Relaxed crystal structures

K3VSe4 (Cmc21), relaxed in PBE:
{"group": "Cmc2_1", "cell": {"a": 11.042, "b": 11.928, "c": 7.947}, "sites": [["K", "4a", 0, 0.1875, 0.512], ["K", "8b", 0.2138, 0.5417, 0.0085], ["V", "4a", 0, 0.2587, 0.0096], ["Se", "4a", 0, 0.3929, 0.219], ["Se", "4a", 0, 0.0819, 0.1267], ["Se", "8b", 0.1697, 0.2804, 0.8462]]}

K2Ti3Se6 (P-31m), relaxed in PBE:
{"group": "P-31m", "cell": {"a": 6.385, "c": 8.029}, "sites": [["K", "2d", "1/3", "2/3", 0.5], ["Ti", "1a", 0, 0, 0], ["Ti", "2c", "1/3", "2/3", 0], ["Se", "6k", 0.3313, 0, 0.1879]]}
